Relaxed structures: Fddd Ag2SeO4(001) on Fd-3m Si(111)

3 cells of Ag2SeO4(001) on 7 of Si(111), with [310] along [2-31]; the film is strained by −1.5% and −2.2% in the plane and +1.8% along its normal. The learned potential PET-MAD placed the film on the substrate, for up to three pairs of terminations. DFT then relaxed up to 6 Å on each side of the interface, with the rest of the substrate held and the rest of the film rigid, and the same atoms of each slab alone.

The interface (42 Ag, 7 H, 84 O, 21 Se and 112 Si atoms), relaxed in r2SCAN+rVV10:
266
Lattice="-1.9202 9.9774 0 -7.6806 -6.6516 0 0 0 61.44" pbc="T T F"
H -5.749 -3.32 6.851
H -7.669 0.006 6.851
H -3.829 0.006 6.851
H -9.589 3.332 6.851
H -5.749 3.332 6.851
H -1.909 3.332 6.851
H -3.829 6.657 6.851
Si -5.752 -3.322 8.345
Si -7.672 0.004 8.345
Si -3.832 0.004 8.345
Si -9.592 3.33 8.345
Si -5.752 3.33 8.345
Si -1.911 3.33 8.345
Si -3.832 6.655 8.345
Si -7.673 -2.215 9.101
Si -3.833 -2.215 9.101
Si -5.753 1.111 9.101
Si -1.913 1.111 9.101
Si -7.673 4.437 9.101
Si -3.833 4.437 9.101
Si -1.912 7.763 9.101
Si -7.671 -2.214 11.45
Si -3.831 -2.214 11.45
Si -5.751 1.112 11.45
Si -1.911 1.112 11.45
Si -7.671 4.438 11.45
Si -3.831 4.438 11.45
Si -1.911 7.764 11.45
Si -7.671 -4.431 12.23
Si -5.751 -1.106 12.23
Si -1.911 -1.106 12.23
Si -7.671 2.22 12.23
Si -3.831 2.22 12.23
Si -5.751 5.546 12.23
Si -1.91 5.546 12.23
Si -7.681 -4.434 14.577
Si -5.76 -1.109 14.577
Si -1.92 -1.109 14.577
Si -7.681 2.217 14.577
Si -3.84 2.217 14.577
Si -5.76 5.543 14.577
Si -1.92 5.543 14.577
Si -5.76 -3.326 15.361
Si -7.681 0 15.361
Si -3.84 0 15.361
Si 0 0 15.361
Si -5.76 3.326 15.361
Si -1.92 3.326 15.361
Si -3.84 6.652 15.361
Si -5.76 -3.326 17.712
Si -7.681 0 17.712
Si -3.84 0 17.712
Si 0 0 17.712
Si -5.76 3.326 17.712
Si -1.92 3.326 17.712
Si -3.84 6.652 17.712
Si -7.681 -2.217 18.496
Si -3.84 -2.217 18.496
Si -5.76 1.109 18.496
Si -1.92 1.109 18.496
Si -7.681 4.434 18.496
Si -3.84 4.434 18.496
Si -1.92 7.76 18.496
Si -7.681 -2.217 20.848
Si -3.84 -2.217 20.848
Si -5.76 1.109 20.848
Si -1.92 1.109 20.848
Si -7.681 4.434 20.848
Si -3.84 4.434 20.848
Si -1.92 7.76 20.848
Si -7.681 -4.434 21.632
Si -5.76 -1.109 21.632
Si -1.92 -1.109 21.632
Si -7.681 2.217 21.632
Si -3.84 2.217 21.632
Si -5.76 5.543 21.632
Si -1.92 5.543 21.632
Si -7.681 -4.434 23.983
Si -5.76 -1.109 23.983
Si -1.92 -1.109 23.983
Si -7.681 2.217 23.983
Si -3.84 2.217 23.983
Si -5.76 5.543 23.983
Si -1.92 5.543 23.983
Si -5.76 -3.326 24.767
Si -7.681 0 24.767
Si -3.84 0 24.767
Si 0 0 24.767
Si -5.76 3.326 24.767
Si -1.92 3.326 24.767
Si -3.84 6.652 24.767
Si -5.788 -3.32 27.102
Si -7.696 0.001 27.132
Si -3.836 -0.012 27.093
Si -9.595 3.315 27.132
Si -5.749 3.323 27.125
Si -1.941 3.345 27.121
Si -3.816 6.644 27.122
Si -3.846 -2.231 27.842
Si -7.706 -2.21 27.94
Si -5.749 1.092 27.895
Si -1.934 1.122 27.869
Si -7.674 4.454 27.89
Si -3.854 4.448 27.97
Si -1.921 7.769 27.994
Si -3.845 -2.31 30.16
Si -5.706 1.046 30.238
Si -1.939 1.123 30.204
Si -7.597 4.492 30.222
Si -7.761 -2.231 30.3
Si -3.846 4.507 30.34
Si -1.871 7.74 30.384
Si -1.988 -1.1 30.915
Si -7.691 -4.485 31.044
Si -5.762 -1.199 30.995
Si -7.571 2.29 31.017
Si -3.851 2.268 31.066
Si -5.77 5.607 31.273
Si -1.946 5.561 31.317
O -7.708 -4.656 32.646
O -2.398 -1.077 32.589
O -7.088 2.386 32.558
O -5.635 -1.422 32.658
O -3.782 2.225 32.752
O -9.418 2.428 33.428
Ag -5.598 6.344 33.639
Ag -7.742 4.352 33.655
Ag -2.412 5.555 33.702
Se -6.97 -2.337 33.783
Ag -7.746 0.724 33.844
Ag -4.492 0.02 33.94
Ag -1.718 2.758 33.873
Se -5.081 3.23 33.896
Se -1.334 -0.986 33.974
O -5.991 -3.392 34.618
O -1.844 0.341 34.768
O -4.047 4.201 34.787
O -3.565 7.58 34.753
O -7.096 -1.09 34.89
O -5.333 1.956 34.932
O -7.907 4.092 36.125
O -4.12 -0.4 36.167
O -7.762 1.404 36.225
O -1.805 2.663 36.157
O -2.103 5.348 36.214
O -3.797 -3.092 36.25
Ag -6.505 -3.767 37.018
Ag -5.191 4.833 37.036
Se -3.926 -1.712 37.144
Ag -1.381 0.543 37.128
Ag -4.473 1.75 37.096
Se -7.773 2.78 37.133
Se -2.008 3.985 37.141
Ag -2.642 7.394 37.095
Ag -7.038 -0.585 37.16
O -8.354 -2.553 38.098
O -5.264 -1.811 38.106
O -2.593 -1.445 38.098
O -9.104 2.623 38.106
O -6.434 2.99 38.098
O -3.344 3.732 38.106
O -6.222 -4.582 39.36
O -7.391 0.217 39.37
O -4.302 0.961 39.36
O -1.631 1.325 39.37
O -5.471 5.76 39.37
O -2.382 6.504 39.36
Se -8.73 0.034 40.339
Se -2.97 1.143 40.339
Se -6.81 5.577 40.339
Ag -8.113 -3.385 40.374
Ag -5.497 -0.983 40.38
Ag -6.193 2.158 40.374
Ag -9.337 3.452 40.38
Ag -3.576 4.56 40.38
Ag -4.272 7.701 40.374
O -5.047 -3.078 41.322
O -8.58 -1.291 41.319
O -2.819 -0.183 41.319
O -8.887 1.356 41.322
O -3.127 2.465 41.322
O -6.66 4.252 41.319
O -7.622 -6.275 42.724
O -7.929 -3.628 42.728
O -5.702 -0.732 42.724
O -6.009 1.915 42.728
O -3.782 4.811 42.724
O -4.089 7.458 42.728
Se -7.772 -4.952 43.708
Ag -5.238 -2.823 43.673
Ag -8.379 -1.534 43.666
Ag -2.618 -0.425 43.666
Se -5.852 0.591 43.708
Ag -9.079 1.612 43.673
Ag -3.318 2.72 43.673
Ag -6.459 4.009 43.666
Se -3.932 6.134 43.708
O -6.434 -4.771 44.677
O -7.184 0.406 44.686
O -4.513 0.772 44.677
O -1.424 1.515 44.686
O -5.264 5.949 44.686
O -2.593 6.315 44.677
O -8.142 -2.365 45.94
O -2.382 -1.256 45.94
O -6.222 3.178 45.94
O -5.471 -2.001 45.95
O -9.311 2.434 45.95
O -3.551 3.542 45.95
Se -6.81 -2.183 46.919
Se -4.89 3.36 46.919
Se -2.97 8.903 46.919
Ag -4.272 -0.059 46.953
Ag -7.417 1.234 46.96
Ag -1.656 2.343 46.96
Ag -8.113 4.375 46.953
Ag -2.352 5.484 46.953
Ag -5.497 6.777 46.96
O -6.66 -3.509 47.898
O -6.967 -0.861 47.902
O -1.207 0.247 47.902
O -4.739 2.034 47.898
O -5.047 4.682 47.902
O -2.819 7.577 47.898
O -3.782 -2.949 49.303
O -4.089 -0.302 49.308
O -7.622 1.486 49.303
O -1.861 2.594 49.303
O -7.929 4.133 49.308
O -2.169 5.241 49.308
Ag -6.433 -3.822 50.33
Se -3.932 -1.627 50.274
Ag -7.188 -0.536 50.335
Ag -1.428 0.573 50.335
Ag -4.513 1.721 50.33
Se -7.772 2.808 50.274
Se -2.012 3.916 50.274
Ag -5.268 5.007 50.335
Ag -2.593 7.264 50.33
O -8.329 -2.553 51.206
O -5.291 -1.814 51.212
O -2.568 -1.444 51.206
O -9.132 2.621 51.212
O -6.409 2.99 51.206
O -3.371 3.729 51.212
O -6.258 -4.569 52.718
O -7.355 0.203 52.721
O -4.337 0.974 52.718
O -1.595 1.312 52.721
O -5.435 5.746 52.721
O -2.417 6.517 52.718
Ag -8.132 -3.272 53.535
Ag -5.491 -1.096 53.54
Ag -6.212 2.271 53.535
Ag -9.332 3.338 53.54
Ag -3.571 4.447 53.54
Ag -4.291 7.814 53.535
Se -8.728 0.035 53.676
Se -2.967 1.143 53.676
Se -6.807 5.578 53.676
O -5.027 -3.042 54.596
O -8.58 -1.322 54.597
O -2.82 -0.213 54.597
O -8.867 1.392 54.596
O -3.107 2.501 54.596
O -6.66 4.221 54.597

The strained slab of Fddd Ag2SeO4(001) alone (42 Ag, 84 O and 21 Se atoms), relaxed in r2SCAN+rVV10:
147
Lattice="-1.9202 9.9774 0 -7.6806 -6.6516 0 0 0 35.84" pbc="T T F"
O -8.1 -2.329 7.022
O -2.341 -1.214 7.02
O -6.18 3.214 7.02
O -5.353 -1.969 7.072
O -9.194 2.459 7.071
O -3.433 3.575 7.074
Se -6.742 -2.155 7.949
Se -4.823 3.39 7.949
Se -2.903 8.932 7.948
Ag -4.137 -0.016 8.014
Ag -7.361 1.266 8.025
Ag -1.606 2.374 8.025
Ag -7.978 4.412 8.016
Ag -2.211 5.527 8.015
Ag -5.444 6.813 8.026
O -6.62 -3.514 8.902
O -6.918 -0.816 8.919
O -1.151 0.295 8.917
O -4.699 2.032 8.904
O -4.999 4.73 8.918
O -2.786 7.573 8.902
O -3.786 -2.945 10.417
O -4.075 -0.279 10.416
O -7.627 1.489 10.416
O -1.865 2.598 10.416
O -7.915 4.155 10.416
O -2.155 5.264 10.416
Ag -6.492 -3.722 11.306
Ag -7.132 -0.608 11.316
Ag -1.372 0.5 11.315
Ag -4.571 1.82 11.307
Ag -5.213 4.934 11.315
Ag -2.651 7.364 11.306
Se -3.931 -1.612 11.379
Se -7.771 2.822 11.379
Se -2.011 3.931 11.379
O -8.353 -2.538 12.336
O -5.263 -1.795 12.344
O -2.593 -1.429 12.336
O -9.104 2.639 12.344
O -6.433 3.005 12.336
O -3.343 3.748 12.344
O -6.221 -4.566 13.598
O -7.391 0.232 13.608
O -4.301 0.977 13.598
O -1.63 1.341 13.608
O -5.47 5.775 13.608
O -2.381 6.52 13.598
Ag -8.112 -3.369 14.612
Ag -5.496 -0.967 14.618
Se -8.73 0.05 14.577
Se -2.969 1.159 14.577
Ag -6.192 2.174 14.612
Ag -9.336 3.467 14.618
Ag -3.576 4.576 14.618
Se -6.81 5.593 14.577
Ag -4.272 7.717 14.612
O -5.046 -3.063 15.56
O -8.579 -1.276 15.557
O -2.819 -0.167 15.557
O -8.886 1.372 15.56
O -3.126 2.48 15.56
O -6.659 4.267 15.557
O -7.621 -6.259 16.962
O -7.929 -3.612 16.966
O -5.701 -0.716 16.962
O -6.008 1.931 16.966
O -3.781 4.827 16.962
O -4.088 7.474 16.966
Se -7.771 -4.936 17.946
Ag -5.238 -2.807 17.911
Ag -8.378 -1.518 17.904
Ag -2.618 -0.409 17.904
Se -5.851 0.607 17.946
Ag -9.078 1.628 17.911
Ag -3.318 2.736 17.911
Ag -6.458 4.025 17.904
Se -3.931 6.15 17.946
O -6.433 -4.755 18.915
O -7.184 0.422 18.924
O -4.513 0.788 18.915
O -1.423 1.531 18.924
O -5.263 5.965 18.924
O -2.593 6.331 18.915
O -8.141 -2.349 20.177
O -5.47 -1.985 20.188
O -2.381 -1.24 20.177
O -9.311 2.45 20.188
O -6.221 3.194 20.177
O -3.55 3.558 20.188
Se -6.81 -2.167 21.157
Ag -4.272 -0.043 21.191
Ag -7.416 1.25 21.198
Ag -1.656 2.359 21.198
Se -4.889 3.376 21.157
Ag -8.112 4.391 21.191
Ag -2.352 5.5 21.191
Ag -5.496 6.793 21.198
Se -2.969 8.919 21.157
O -6.659 -3.493 22.137
O -6.966 -0.845 22.14
O -1.206 0.263 22.14
O -4.739 2.05 22.137
O -5.046 4.698 22.14
O -2.819 7.593 22.137
O -3.781 -2.933 23.541
O -4.088 -0.286 23.546
O -7.621 1.501 23.541
O -1.861 2.61 23.541
O -7.929 4.148 23.546
O -2.168 5.257 23.546
Se -3.932 -1.611 24.512
Se -7.772 2.824 24.512
Se -2.011 3.932 24.512
Ag -6.433 -3.806 24.568
Ag -7.187 -0.52 24.573
Ag -1.427 0.588 24.573
Ag -4.513 1.737 24.568
Ag -5.267 5.023 24.573
Ag -2.592 7.28 24.568
O -8.328 -2.537 25.444
O -2.568 -1.428 25.444
O -6.408 3.006 25.444
O -5.291 -1.798 25.45
O -9.131 2.636 25.45
O -3.37 3.745 25.45
O -6.257 -4.553 26.956
O -7.355 0.219 26.959
O -4.337 0.989 26.956
O -1.594 1.327 26.959
O -5.434 5.762 26.959
O -2.417 6.532 26.956
Ag -8.131 -3.256 27.773
Ag -5.491 -1.08 27.778
Ag -6.211 2.287 27.773
Ag -9.331 3.354 27.778
Ag -3.57 4.462 27.778
Ag -4.291 7.83 27.773
Se -8.727 0.051 27.914
Se -2.966 1.159 27.914
Se -6.807 5.593 27.914
O -5.027 -3.026 28.834
O -8.58 -1.306 28.835
O -2.819 -0.197 28.835
O -8.867 1.408 28.834
O -3.106 2.517 28.834
O -6.66 4.237 28.835
